Relaxed structures from a DFT study of Zr in place of Ga at the 180° domain wall on (10-10) in wurtzite GaN

They can include metastable forms and reference structures, such as a clean host or a free molecule. Learned potentials proposed many of the starting structures, and made any amorphous part.

The defect with the wall at one place (Ga107N108Zr, charge +1), relaxed in r2SCAN+rVV10:
216
Lattice="10.3488 0 0 0 9.5308 0 0.0003 1.5883 24.8542" pbc="T T T"
N 2.862 2.294 0.972
Ga 4.841 2.295 0.979
N 8.036 2.294 0.97
Ga 10.015 2.294 0.975
N 2.862 5.472 0.972
Ga 4.841 5.472 0.979
N 8.036 5.472 0.971
Ga 10.015 5.473 0.976
N 2.862 8.648 0.973
Ga 4.841 8.649 0.979
N 8.036 8.649 0.972
Ga 10.015 8.648 0.977
Ga 2.235 0.706 1.846
Ga 7.408 0.706 1.845
Ga 2.235 3.883 1.844
Ga 7.408 3.883 1.844
Ga 2.235 7.06 1.846
Ga 7.408 7.06 1.846
N 0.295 0.706 1.862
N 5.469 0.706 1.866
N 0.295 3.883 1.857
N 5.469 3.883 1.864
N 0.295 7.06 1.862
N 5.469 7.06 1.866
N 2.872 0.707 3.693
Ga 4.817 0.706 3.696
N 8.046 0.707 3.693
Ga 9.991 0.707 3.691
N 2.873 3.883 3.69
Ga 4.817 3.883 3.694
N 8.046 3.883 3.691
Ga 9.99 3.883 3.685
N 2.872 7.06 3.693
Ga 4.817 7.06 3.696
N 8.046 7.06 3.693
Ga 9.991 7.06 3.691
N 0.286 2.298 4.599
Ga 2.235 2.297 4.596
N 5.459 2.295 4.609
Ga 7.407 2.296 4.596
N 0.286 5.468 4.599
Ga 2.235 5.47 4.596
N 5.459 5.471 4.609
Ga 7.407 5.471 4.596
N 0.286 8.649 4.602
Ga 2.235 8.649 4.597
N 5.459 8.649 4.611
Ga 7.408 8.649 4.597
N 2.871 2.298 6.44
Ga 4.819 2.297 6.435
N 8.044 2.297 6.441
Ga 9.991 2.305 6.419
N 2.871 5.468 6.44
Ga 4.819 5.469 6.435
N 8.044 5.469 6.441
Ga 9.991 5.462 6.419
N 2.869 8.649 6.443
Ga 4.817 8.649 6.437
N 8.044 8.649 6.442
Ga 9.992 8.649 6.423
N 0.283 0.716 7.331
Ga 2.232 0.711 7.339
Ga 7.401 0.709 7.339
Ga 2.232 3.883 7.35
Ga 7.402 3.883 7.348
N 0.283 7.051 7.331
Ga 2.232 7.056 7.339
Ga 7.401 7.058 7.339
N 5.455 0.707 7.359
N 0.282 3.883 7.358
N 5.455 3.883 7.363
N 5.455 7.059 7.359
Ga 9.984 0.738 9.134
Ga 9.984 7.029 9.134
N 2.869 0.719 9.185
Ga 4.816 0.718 9.184
N 8.037 0.705 9.191
N 2.863 3.883 9.197
Ga 4.815 3.883 9.19
N 8.043 3.883 9.193
Ga 9.99 3.883 9.183
N 2.869 7.048 9.185
Ga 4.816 7.048 9.184
N 8.037 7.061 9.191
N 0.309 8.649 9.996
N 0.272 2.29 10.117
Ga 2.224 2.297 10.102
N 5.452 2.296 10.115
Ga 7.394 2.299 10.095
N 0.273 5.476 10.117
Ga 2.224 5.469 10.102
N 5.452 5.47 10.115
Ga 7.394 5.468 10.095
Ga 2.269 8.649 10.059
N 5.422 8.649 10.113
Ga 7.356 8.649 10.064
N 2.877 2.304 11.941
N 8.043 2.292 11.94
N 2.877 5.462 11.941
N 8.044 5.474 11.94
N 2.819 8.649 11.948
N 7.969 8.649 11.942
Ga 4.816 2.306 11.954
Ga 9.981 2.339 11.956
Ga 9.981 5.428 11.956
Ga 4.816 5.46 11.954
Ga 4.797 8.649 11.959
Zr 10.033 8.648 11.957
Ga 2.253 3.883 12.844
N 5.445 3.883 12.846
Ga 7.418 3.883 12.837
Ga 7.372 7.034 12.843
Ga 7.372 10.264 12.843
N 0.272 3.883 12.855
N 0.3 6.966 12.908
Ga 2.307 7.027 12.874
N 5.404 7.058 12.852
N 5.404 10.239 12.852
N 0.299 10.331 12.908
Ga 2.306 10.27 12.874
Ga 0.342 3.883 14.805
N 2.32 3.883 14.78
Ga 5.52 3.883 14.795
N 7.5 3.883 14.773
N 2.343 7.059 14.8
Ga 5.505 7.058 14.806
N 7.488 7.059 14.771
N 2.343 10.238 14.8
Ga 5.505 10.239 14.806
N 7.489 10.239 14.771
Ga 0.377 7.034 14.859
Ga 0.377 10.263 14.859
Ga 2.957 2.307 15.683
N 4.892 2.3 15.681
Ga 8.118 2.295 15.667
N 10.061 2.306 15.698
Ga 2.957 5.459 15.683
N 4.892 5.466 15.681
Ga 8.118 5.471 15.667
N 10.061 5.46 15.698
Ga 2.962 8.649 15.69
N 4.894 8.649 15.684
Ga 8.118 8.649 15.66
N 10.068 8.649 15.668
Ga 0.364 2.302 17.54
N 2.31 2.297 17.511
Ga 5.541 2.296 17.526
N 7.485 2.295 17.502
Ga 0.364 5.465 17.54
N 2.31 5.47 17.511
Ga 5.541 5.47 17.526
N 7.485 5.471 17.502
Ga 0.363 8.649 17.531
N 2.308 8.649 17.512
Ga 5.545 8.648 17.528
N 7.49 8.649 17.497
Ga 2.949 3.883 18.434
N 4.896 3.883 18.425
Ga 8.119 3.883 18.426
N 10.067 3.883 18.437
Ga 2.948 7.059 18.43
N 4.897 7.06 18.422
Ga 8.121 7.06 18.423
N 10.07 7.06 18.424
Ga 2.948 10.238 18.43
N 4.897 10.237 18.422
Ga 8.121 10.238 18.423
N 10.07 10.237 18.424
Ga 0.358 3.883 20.275
N 2.307 3.883 20.261
Ga 5.533 3.883 20.268
N 7.481 3.883 20.255
Ga 0.358 7.061 20.268
N 2.307 7.06 20.258
Ga 5.533 7.06 20.266
N 7.482 7.06 20.252
Ga 0.358 10.237 20.268
N 2.307 10.237 20.258
Ga 5.533 10.237 20.266
N 7.482 10.237 20.252
Ga 2.951 2.294 21.17
N 4.896 2.294 21.172
Ga 8.124 2.294 21.166
N 10.069 2.293 21.174
Ga 2.951 5.472 21.17
N 4.895 5.472 21.172
Ga 8.124 5.472 21.166
N 10.069 5.473 21.174
Ga 2.951 8.649 21.169
N 4.896 8.649 21.171
Ga 8.124 8.649 21.166
N 10.069 8.649 21.172
Ga 0.359 2.293 23.018
N 2.299 2.294 23.002
Ga 5.534 2.294 23.018
N 7.473 2.294 22.999
Ga 0.359 5.472 23.018
N 2.299 5.472 23.002
Ga 5.533 5.472 23.018
N 7.473 5.472 22.999
Ga 0.359 8.649 23.017
N 2.299 8.649 23
Ga 5.533 8.649 23.017
N 7.473 8.649 22.998
Ga 2.927 3.883 23.885
N 4.906 3.883 23.893
Ga 8.101 3.883 23.883
N 10.08 3.883 23.89
Ga 2.928 7.061 23.885
N 4.907 7.06 23.893
Ga 8.101 7.061 23.883
N 10.08 7.061 23.891
Ga 2.928 10.237 23.886
N 4.907 10.237 23.893
Ga 8.101 10.237 23.884
N 10.08 10.236 23.892

The defect with the wall at one place (Ga107N108Zr, charge +1), relaxed in r2SCAN+rVV10:
216
Lattice="10.3488 0 0 0 9.5308 0 0.0003 1.5883 24.8542" pbc="T T T"
N 2.863 2.294 0.971
Ga 4.841 2.294 0.978
N 8.037 2.294 0.971
Ga 10.015 2.294 0.976
N 2.863 5.472 0.971
Ga 4.842 5.472 0.979
N 8.036 5.472 0.971
Ga 10.015 5.473 0.976
N 2.863 8.649 0.972
Ga 4.842 8.649 0.979
N 8.037 8.649 0.972
Ga 10.015 8.648 0.978
Ga 2.235 0.706 1.845
Ga 7.409 0.707 1.845
Ga 2.235 3.883 1.843
Ga 7.408 3.883 1.844
Ga 2.235 7.06 1.845
Ga 7.409 7.06 1.846
N 0.295 0.707 1.862
N 5.469 0.706 1.865
N 0.295 3.883 1.858
N 5.469 3.883 1.864
N 0.295 7.06 1.863
N 5.469 7.06 1.866
N 2.871 0.707 3.693
Ga 4.816 0.706 3.696
N 8.045 0.707 3.693
Ga 9.99 0.707 3.691
N 2.872 3.883 3.689
Ga 4.816 3.883 3.694
N 8.045 3.883 3.691
Ga 9.99 3.883 3.685
N 2.871 7.06 3.693
Ga 4.816 7.06 3.696
N 8.046 7.06 3.694
Ga 9.99 7.06 3.691
N 0.285 2.298 4.599
Ga 2.235 2.296 4.596
N 5.458 2.295 4.609
Ga 7.407 2.296 4.597
N 0.285 5.468 4.599
Ga 2.235 5.47 4.596
N 5.459 5.471 4.609
Ga 7.407 5.471 4.597
N 0.285 8.649 4.603
Ga 2.235 8.649 4.597
N 5.458 8.649 4.61
Ga 7.407 8.649 4.598
N 2.87 2.298 6.439
Ga 4.818 2.297 6.435
N 8.043 2.297 6.442
Ga 9.99 2.305 6.419
N 2.87 5.468 6.439
Ga 4.818 5.469 6.435
N 8.043 5.469 6.442
Ga 9.99 5.462 6.419
N 2.868 8.649 6.443
Ga 4.817 8.649 6.436
N 8.043 8.649 6.443
Ga 9.991 8.649 6.423
N 0.282 0.716 7.332
Ga 2.232 0.711 7.339
Ga 7.401 0.709 7.342
Ga 2.231 3.883 7.349
N 0.282 7.051 7.332
Ga 2.232 7.055 7.339
Ga 7.401 7.058 7.342
N 5.455 0.707 7.358
N 0.281 3.883 7.359
N 5.454 3.883 7.362
Ga 7.402 3.883 7.351
N 5.455 7.059 7.358
Ga 9.982 0.739 9.134
Ga 9.982 7.028 9.134
N 2.868 0.719 9.184
Ga 4.815 0.718 9.181
N 8.036 0.705 9.194
N 2.862 3.883 9.194
Ga 4.814 3.883 9.188
N 8.042 3.883 9.196
Ga 9.988 3.883 9.182
N 2.869 7.047 9.184
Ga 4.815 7.048 9.181
N 8.036 7.061 9.194
N 0.309 8.649 9.998
N 0.273 2.291 10.117
Ga 2.227 2.298 10.106
N 5.452 2.296 10.114
Ga 7.397 2.298 10.105
N 0.273 5.476 10.117
Ga 2.227 5.468 10.106
N 5.453 5.47 10.114
Ga 7.398 5.468 10.105
Ga 2.273 8.649 10.063
N 5.422 8.649 10.112
Ga 7.359 8.649 10.075
N 2.869 2.306 11.943
Ga 4.816 2.305 11.946
N 8.035 2.293 11.949
N 2.869 5.46 11.943
Ga 4.817 5.461 11.946
N 8.035 5.474 11.949
N 2.81 8.649 11.949
N 7.968 8.649 11.949
Ga 9.981 2.339 11.95
Ga 9.982 5.427 11.95
Ga 4.798 8.649 11.952
Zr 10.033 8.648 11.952
N 0.281 3.883 12.883
Ga 2.228 3.883 12.87
N 5.452 3.883 12.872
Ga 7.392 3.883 12.869
N 0.312 6.966 12.934
Ga 2.272 7.023 12.889
Ga 7.355 7.034 12.88
N 5.421 7.058 12.873
N 5.421 10.239 12.873
N 0.312 10.33 12.933
Ga 2.272 10.274 12.889
Ga 7.355 10.264 12.88
N 2.875 3.883 14.701
Ga 4.817 3.883 14.723
N 8.052 3.883 14.697
Ga 9.991 3.883 14.735
N 2.88 7.057 14.718
Ga 4.818 7.058 14.737
N 8.047 7.058 14.697
N 2.88 10.24 14.718
Ga 4.818 10.239 14.737
N 8.047 10.239 14.697
Ga 9.984 7.033 14.784
Ga 9.984 10.264 14.784
N 0.273 2.31 15.627
Ga 2.254 2.302 15.61
N 5.447 2.298 15.599
Ga 7.422 2.301 15.599
N 0.273 5.456 15.627
Ga 2.254 5.465 15.609
N 5.447 5.469 15.599
Ga 7.422 5.465 15.599
N 0.268 8.649 15.599
Ga 2.253 8.649 15.602
N 5.448 8.649 15.599
Ga 7.423 8.649 15.597
N 2.326 2.296 17.54
N 7.498 2.295 17.53
N 2.326 5.47 17.54
N 7.498 5.471 17.53
N 2.322 8.648 17.532
N 7.5 8.649 17.529
Ga 0.349 2.301 17.572
Ga 5.518 2.295 17.551
Ga 0.349 5.466 17.572
Ga 5.518 5.471 17.551
Ga 0.347 8.649 17.56
Ga 5.52 8.649 17.551
Ga 2.955 3.883 18.425
N 4.893 3.883 18.429
Ga 8.123 3.883 18.419
N 10.062 3.883 18.443
Ga 2.952 7.061 18.42
N 4.891 7.061 18.426
Ga 8.124 7.06 18.416
N 10.065 7.06 18.43
Ga 2.952 10.236 18.42
N 4.891 10.236 18.426
Ga 8.124 10.238 18.416
N 10.065 10.237 18.43
Ga 0.366 3.883 20.283
N 2.312 3.883 20.259
Ga 5.54 3.883 20.274
N 7.486 3.883 20.255
Ga 0.366 7.061 20.276
N 2.312 7.061 20.255
Ga 5.54 7.06 20.271
N 7.486 7.06 20.253
Ga 0.366 10.236 20.275
N 2.312 10.237 20.255
Ga 5.54 10.237 20.271
N 7.486 10.237 20.252
Ga 2.953 2.294 21.167
N 4.899 2.294 21.172
Ga 8.126 2.294 21.165
N 10.072 2.293 21.175
Ga 2.953 5.473 21.167
N 4.899 5.472 21.172
Ga 8.126 5.472 21.165
N 10.072 5.473 21.175
Ga 2.953 8.649 21.166
N 4.899 8.649 21.171
Ga 8.126 8.649 21.164
N 10.072 8.649 21.173
Ga 0.362 2.293 23.02
N 2.301 2.294 23
Ga 5.536 2.294 23.018
N 7.476 2.294 22.999
Ga 0.362 5.472 23.02
N 2.301 5.472 23
Ga 5.536 5.472 23.018
N 7.476 5.472 22.999
Ga 0.362 8.649 23.019
N 2.301 8.649 23
Ga 5.536 8.649 23.018
N 7.476 8.649 22.998
Ga 2.929 3.883 23.884
N 4.908 3.883 23.892
Ga 8.103 3.883 23.883
N 10.082 3.883 23.891
Ga 2.93 7.061 23.884
N 4.909 7.06 23.892
Ga 8.103 7.061 23.883
N 10.082 7.061 23.892
Ga 2.929 10.237 23.885
N 4.908 10.237 23.893
Ga 8.103 10.237 23.884
N 10.082 10.236 23.893
